La3O4Br (P4/mmm)

La3O4Br was built from La3O4At (P4/mmm; itself a constructed crystal) by replacing At by Br.

Method
We optimised the atoms and lattice with plane-wave r2SCAN in our DFT code, keeping the symmetry. We then ran the hybrid HSE06 (VASP) and the hybrid DD-PBE0+SOC (our DFT code) on the result. For comparison we relaxed it with PBEsol (our DFT code).

Computing times, on virtual CPUs of a shared AMD EPYC server
Method | k-points | One run
r2SCAN (our DFT code) | 7×7×3 | 33 s on 1 CPU
PBEsol (our DFT code) | 7×7×3 | 21 s on 1 CPU
HSE06 (VASP) | 4×4×2 | not given
DD-PBE0+SOC (our DFT code) | 4×4×2 | 2.7 min on 4 CPUs
One run is the wall time to compute the 8-atom cell from scratch, at fixed geometry with those k-points, plus any analysis of its bands, orbitals and charges, which differs between methods. One run of DD-PBE0+SOC (our DFT code) leaves out the run for its permittivity.

The formation energy's elemental references include the Br2 molecule. DD-PBE0 is a dielectric-dependent global hybrid on PBE, whose share of exact exchange is 1/ε∞. By the cell's electronic permittivity in r2SCAN, 1/ε∞ is 24.5%.

Structure
data_La3O4Br
_symmetry_space_group_name_H-M 'P4/mmm'
_symmetry_Int_Tables_number 123
_cell_length_a 4.106
_cell_length_b 4.106
_cell_length_c 9.526
_cell_angle_alpha 90
_cell_angle_beta 90
_cell_angle_gamma 90
loop_
_atom_site_label
_atom_site_fract_x
_atom_site_fract_y
_atom_site_fract_z
O1 0 0.5 0.1559
La1 0 0 0
La2 0.5 0.5 0.2638
Br1 0 0 0.5

Properties
Band gap (eV): r2SCAN gives 3.31, HSE06 gives 3.93, PBEsol gives 2.80, DD-PBE0+SOC gives 4.58
Formation energy (eV/atom): r2SCAN gives −3.542, PBEsol gives −3.307
Volume per atom (Å³): r2SCAN gives 20.08, PBEsol gives 19.38
Bulk modulus (GPa): PBEsol gives 56
Harmonic-mean electron mass (m_e): r2SCAN gives 0.529, PBEsol gives 0.482
Mean electronic permittivity: r2SCAN gives 4.08, PBEsol gives 4.53
Shear modulus (GPa): PBEsol gives 19
Highest TO phonon at Γ (cm⁻¹): r2SCAN gives 521, PBEsol gives 517

In r2SCAN the gap is indirect; the valence edge is mainly O p; the conduction edge is mainly La s and La d.

Stability
At 0 K, r2SCAN finds no imaginary vibration at the zone centre.